Relaxed crystal structures

CaLaO2(O2) (Cm), relaxed in r2SCAN:
{"group": "Cm", "cell": {"a": 6.742, "b": 4.083, "c": 6.808, "beta": 99.55}, "sites": [["Ca", "2a", 0, 0, 0], ["La", "2a", 0.4094, 0, 0.4106], ["O", "2a", 0.0583, 0, 0.3538], ["O", "2a", 0.3554, 0, 0.0703], ["O", "2a", 0.6541, 0, 0.7702], ["O", "2a", 0.7945, 0, 0.6524]]}

CaLaO(O2)F (Cm), relaxed in r2SCAN:
{"group": "Cm", "cell": {"a": 6.678, "b": 4.023, "c": 6.47, "beta": 98.03}, "sites": [["Ca", "2a", 0, 0, 0], ["La", "2a", 0.4052, 0, 0.4836], ["O", "2a", 0.0469, 0, 0.3688], ["F", "2a", 0.3515, 0, 0.086], ["O", "2a", 0.6242, 0, 0.8324], ["O", "2a", 0.7728, 0, 0.6819]]}

CaLa(O2)2F (Cmcm), relaxed in r2SCAN:
{"group": "Cmcm", "cell": {"a": 4.269, "b": 6.663, "c": 13.119}, "sites": [["Ca", "4a", 0, 0, 0], ["La", "4c", 0, 0.492, 0.25], ["O", "8f", 0, 0.1923, 0.6459], ["O", "8f", 0, 0.3613, 0.5715], ["F", "4c", 0, 0.1342, 0.25]]}

CaLa(PO4)F2 (Cc), relaxed in r2SCAN:
{"group": "Cc", "cell": {"a": 12.615, "b": 4.588, "c": 8.77, "beta": 114.51}, "sites": [["Ca", "4a", 0.155, 0.4583, 0.079], ["La", "4a", 0.8328, 0.4582, 0.445], ["P", "4a", -0.0004, 0.0572, 0.2676], ["F", "4a", 0.2441, 0.914, 0.1451], ["F", "4a", 0.7465, 0.9353, 0.376], ["O", "4a", 1.0008, 0.2526, 0.1238], ["O", "4a", -0.004, 0.2643, 0.4053], ["O", "4a", 0.1095, 0.869, 0.34], ["O", "4a", 0.8892, 0.8643, 0.1999]]}

CaLaHOCl2 (P4/nmm), relaxed in r2SCAN:
{"group": "P4/nmm", "origin": 2, "cell": {"a": 4.027, "c": 13.592}, "sites": [["H", "2a", 0.75, 0.25, 0], ["O", "2b", 0.75, 0.25, 0.5], ["Ca", "2c", 0.25, 0.25, 0.0917], ["La", "2c", 0.25, 0.25, 0.5922], ["Cl", "2c", 0.25, 0.25, 0.8325], ["Cl", "2c", 0.25, 0.25, 0.3079]]}

CaLaBC2 (I4mm), relaxed in r2SCAN:
{"group": "I4mm", "cell": {"a": 3.818, "c": 11.385}, "sites": [["B", "2a", 0, 0, 0], ["C", "2a", 0, 0, 0.1286], ["C", "2a", 0, 0, 0.8718], ["Ca", "2a", 0, 0, 0.3597], ["La", "2a", 0, 0, 0.6554]]}

CaLaWO4F3 (Cc), relaxed in PBEsol:
{"group": "Cc", "cell": {"a": 13.461, "b": 4.885, "c": 8.411, "beta": 103.13}, "sites": [["Ca", "4a", 0.14, 0.5019, 0.07], ["La", "4a", 0.8277, 0.53, 0.4318], ["W", "4a", 0.002, 0.0259, 0.2747], ["O", "4a", -0.0146, 0.2352, 0.0928], ["O", "4a", -0.008, 0.2587, 0.4376], ["O", "4a", 0.0972, 0.7652, 0.316], ["O", "4a", 0.8905, 0.8189, 0.2446], ["F", "4a", 0.1594, 0.2444, 0.3098], ["F", "4a", 0.2553, 0.1328, 0.6515], ["F", "4a", 0.2834, 0.4214, -0.0352]]}

CaLaCrO4F3 (Cc), relaxed in r2SCAN:
{"group": "Cc", "cell": {"a": 13.435, "b": 4.79, "c": 8.92, "beta": 104.92}, "sites": [["Ca", "4a", 0.14, 0.4641, 0.07], ["La", "4a", 0.8171, 0.5714, 0.4473], ["Cr", "4a", 0.9981, 0.0724, 0.3115], ["O", "4a", 0.987, 0.2188, 0.1402], ["O", "4a", 0.9861, 0.3203, 0.4364], ["O", "4a", 0.1045, 0.8952, 0.3794], ["O", "4a", 0.9037, 0.8561, 0.296], ["F", "4a", 0.1781, 0.3559, 0.317], ["F", "4a", 0.2479, 0.1267, 0.6685], ["F", "4a", 0.296, 0.3859, 0.0202]]}

CaLaO(O2)F (Cm), relaxed in r2SCAN:
{"group": "Cm", "cell": {"a": 6.824, "b": 4.206, "c": 6.234, "beta": 98.07}, "sites": [["Ca", "2a", 0, 0, 0], ["La", "2a", 0.399, 0, 0.4782], ["F", "2a", 0.045, 0, 0.3854], ["O", "2a", 0.3644, 0, 0.12], ["O", "2a", 0.6382, 0, 0.8126], ["O", "2a", 0.7731, 0, 0.6442]]}

Ca2La(O2)2F3 (Cmcm), relaxed in r2SCAN:
{"group": "Cmcm", "cell": {"a": 4.155, "b": 6.705, "c": 19.211}, "sites": [["Ca", "8f", 0, 0.1634, 0.0785], ["La", "4c", 0, 0.6759, 0.25], ["F", "8f", 0, 0.8267, 0.0421], ["F", "4c", 0, 0.0271, 0.25], ["O", "8f", 0, 0.3516, 0.1779], ["O", "8f", 0, 0.5233, 0.1291]]}

CaLaH5 (P4/mmm), relaxed in PBEsol:
{"group": "P4/mmm", "cell": {"a": 3.714, "c": 5.732}, "sites": [["La", "1a", 0, 0, 0], ["Ca", "1d", 0.5, 0.5, 0.5], ["H", "1c", 0.5, 0.5, 0], ["H", "4i", 0, 0.5, 0.2704]]}

CaLaH3F2 (P-4m2), relaxed in PBEsol:
{"group": "P-4m2", "cell": {"a": 3.776, "c": 5.866}, "sites": [["La", "1a", 0, 0, 0], ["Ca", "1c", 0.5, 0.5, 0.5], ["H", "1b", 0.5, 0.5, 0], ["H", "2g", 0, 0.5, 0.2544], ["F", "2g", 0, 0.5, 0.7071]]}

NaCaLa(O2)F4 (Cm), relaxed in PBEsol:
{"group": "Cm", "cell": {"a": 6.791, "b": 4.134, "c": 9.565, "beta": 97.35}, "sites": [["Ca", "2a", 0, 0, 0], ["Na", "2a", 0.7193, 0, 0.2993], ["La", "2a", 0.4841, 0, 0.6628], ["F", "2a", 0.6632, 0, 0.0237], ["F", "2a", 0.0425, 0, 0.2229], ["F", "2a", 0.4243, 0, 0.4303], ["F", "2a", 0.8129, 0, 0.6052], ["O", "2a", 0.1496, 0, 0.7689], ["O", "2a", 0.3286, 0, 0.8731]]}

KCaLa(O2)F4 (Cm), relaxed in PBEsol:
{"group": "Cm", "cell": {"a": 6.94, "b": 4.177, "c": 10.075, "beta": 98.11}, "sites": [["Ca", "2a", 0, 0, 0], ["K", "2a", 0.7332, 0, 0.3245], ["La", "2a", 0.4948, 0, 0.6909], ["F", "2a", 0.6653, 0, 0.0093], ["F", "2a", 0.049, 0, 0.2122], ["F", "2a", 0.4239, 0, 0.4674], ["F", "2a", 0.8198, 0, 0.6399], ["O", "2a", 0.1543, 0, 0.7862], ["O", "2a", 0.3339, 0, 0.8823]]}

CaLa(O2)2F (Pnma), relaxed in r2SCAN:
{"group": "Pnma", "cell": {"a": 12.943, "b": 4.269, "c": 6.669}, "sites": [["Ca", "4c", 0.0093, 0.25, 0.2325], ["La", "4c", 0.2437, 0.25, 0.7657], ["O", "4c", 0.061, 0.25, 0.6406], ["O", "4c", 0.1372, 0.25, 0.4738], ["O", "4c", 0.3465, 0.25, 0.4206], ["O", "4c", 0.4212, 0.25, 0.5892], ["F", "4c", 0.215, 0.25, 0.1244]]}

CaLa(O2)2F (Cm), relaxed in r2SCAN:
{"group": "Cm", "cell": {"a": 6.576, "b": 4.244, "c": 6.718, "beta": 101.01}, "sites": [["Ca", "2a", 0, 0, 0], ["La", "2a", 0.4229, 0, 0.483], ["F", "2a", 0.3808, 0, 0.0762], ["O", "2a", 0.0517, 0, 0.3706], ["O", "2a", 0.8272, 0, 0.2963], ["O", "2a", 0.7779, 0, 0.6753], ["O", "2a", 0.637, 0, 0.8251]]}

CaLa(O2)2F (P1), relaxed in r2SCAN:
{"group": "P1", "cell": {"a": 4.063, "b": 4.015, "c": 6.727, "alpha": 86.04, "beta": 97.73, "gamma": 122.2}, "sites": [["Ca", "1a", 0, 0, 0], ["La", "1a", 0.8347, 0.42, 0.4955], ["F", "1a", 0.6718, 0.3062, 0.0569], ["O", "1a", 0.1264, 0.0801, 0.3698], ["O", "1a", 0.319, 0.482, 0.293], ["O", "1a", 0.5508, 0.7708, 0.6864], ["O", "1a", 0.2311, 0.6252, 0.8152]]}

CaLa(O2)2F (Cm), relaxed in r2SCAN:
{"group": "Cm", "cell": {"a": 6.205, "b": 4.506, "c": 6.28, "beta": 92.92}, "sites": [["Ca", "2a", 0, 0, 0], ["La", "2a", 0.4101, 0, 0.4907], ["O", "2a", 0.012, 0, 0.3834], ["O", "2a", 0.7843, 0, 0.3098], ["O", "4b", 0.2037, 0.3354, 0.756], ["F", "2a", 0.3966, 0, 0.095]]}
